Relaxed surfaces of InSn2S4 (C2/m)

Miller indices refer to the conventional cell with roughly a = 12.9 Å, b = 3.9 Å, c = 6.7 Å, beta = 100.0°. A slab's termination, or an adsorbate's site, needn't be the most stable one. Unless it was free, the lattice is the bulk crystal's, which may come from another functional.

A (10-1) slab (8 In, 32 S and 16 Sn atoms), relaxed in r2SCAN+rVV10 with the first 20 atoms held:
56
Lattice="7.6496 0 0 0 13.4195 0 0 0 27.2498" pbc="T T F"
Sn 0 2.252 11.965
Sn 3.825 2.252 11.965
In 1.912 5.622 11.965
In 5.737 5.622 11.965
Sn 0 8.992 11.966
Sn 3.825 8.992 11.966
S 1.912 3.315 13.405
S 5.737 3.315 13.405
S 0 6.621 13.442
S 3.825 6.621 13.442
S 0 0.131 13.845
S 3.825 0.131 13.845
S 1.912 10.244 13.808
S 5.737 10.244 13.808
Sn 1.912 1.194 15.285
Sn 5.737 1.194 15.285
Sn 1.912 7.874 15.283
Sn 5.737 7.874 15.283
In 0 11.244 15.284
In 3.825 11.244 15.284
S 0 2.14 7.158
S 3.825 2.14 7.158
S 1.912 12.401 7.266
S 5.737 12.401 7.266
Sn 1.912 3.346 8.397
Sn 5.737 3.346 8.397
Sn 1.912 10.096 8.45
Sn 5.737 10.096 8.45
In 0 13.416 8.548
In 3.825 13.416 8.548
S 0 11.016 10.022
S 3.825 11.016 10.022
S 1.912 1.25 10.195
S 5.737 1.25 10.195
S 0 4.498 10.629
S 3.825 4.498 10.629
S 1.912 7.871 10.629
S 5.737 7.871 10.629
S 0 2.313 16.626
S 3.825 2.313 16.626
S 1.912 12.471 16.645
S 5.737 12.471 16.645
S 0 9.08 16.697
S 3.825 9.08 16.697
S 1.912 6.188 17.989
S 5.737 6.188 17.989
Sn 0 0.709 18.728
Sn 3.825 0.709 18.728
Sn 0 7.555 19.185
Sn 3.825 7.555 19.185
S 1.912 2.085 19.844
S 5.737 2.085 19.844
In 1.912 4.522 19.911
In 5.737 4.522 19.911
S 0 5.474 21.113
S 3.825 5.474 21.113

A (20-1) slab (3 In, 12 S and 6 Sn atoms), relaxed in r2SCAN+rVV10 with the first 7 atoms held:
21
Lattice="3.8248 0 0 1.9124 8.4746 0 0 0 28.351" pbc="T T F"
S 3.825 3.532 12.425
Sn 3.825 0.773 12.855
S 1.912 6.56 13.754
In 1.912 3.873 14.175
S 1.912 1.186 14.597
Sn 3.825 6.973 15.496
S 3.825 4.214 15.926
Sn 3.825 5.436 7.44
S 3.825 8.035 7.369
S 3.825 2.504 8.653
In 1.912 8.379 8.998
S 1.912 5.59 9.249
Sn 1.912 3.063 10.266
S 1.912 0.238 10.912
S 1.912 7.508 17.439
Sn 1.912 4.684 18.085
S 1.912 2.156 19.102
In 3.825 7.842 19.353
S 3.825 5.242 19.698
Sn 3.825 2.31 20.911
S 1.912 8.186 20.982

A (001) slab (2 In, 8 S and 4 Sn atoms), relaxed in r2SCAN+rVV10 with the first 6 atoms held:
14
Lattice="3.8248 0 0 1.9124 6.5284 0 0 0 25.9872" pbc="T T F"
S 1.912 3.112 10.346
Sn 3.825 5.127 11.295
S 3.825 0.246 11.995
S 3.825 4.256 13.992
Sn 1.912 5.904 14.692
S 1.912 1.39 15.641
S 3.825 2.326 7.225
Sn 1.912 4.015 7.742
S 3.825 6.253 8.989
In 3.825 1.371 9.568
In 3.825 3.131 16.419
S 1.912 4.777 16.998
Sn 1.912 0.488 18.246
S 3.825 2.176 18.762

A (40-1) slab (4 In, 16 S and 8 Sn atoms), relaxed in r2SCAN+rVV10 with the first 12 atoms held:
28
Lattice="3.8248 0 0 1.9124 14.0927 0 0 0 28.584" pbc="T T F"
Sn 3.825 0.75 11.933
S 3.825 3.58 12.101
In 3.825 6.229 12.712
S 3.825 8.879 13.323
Sn 3.825 11.708 13.491
S 1.912 0.336 14.121
S 1.912 5.893 14.463
Sn 1.912 8.614 15.093
S 1.912 11.443 15.261
In 0 0 15.872
S 3.825 2.65 16.483
Sn 3.825 5.479 16.651
S 1.912 12.064 7.627
Sn 1.912 9.459 8.194
In 3.825 12.373 9.197
S 3.825 9.919 9.872
S 1.912 0.596 10.073
Sn 1.912 4.069 10.343
S 1.912 6.567 11.001
S 1.912 11.962 11.825
S 3.825 8.36 16.759
S 3.825 13.755 17.583
Sn 1.912 2.161 18.241
S 1.912 5.633 18.51
S 1.912 10.403 18.712
In 1.912 7.949 19.387
Sn 3.825 10.864 20.39
S 3.825 8.258 20.957
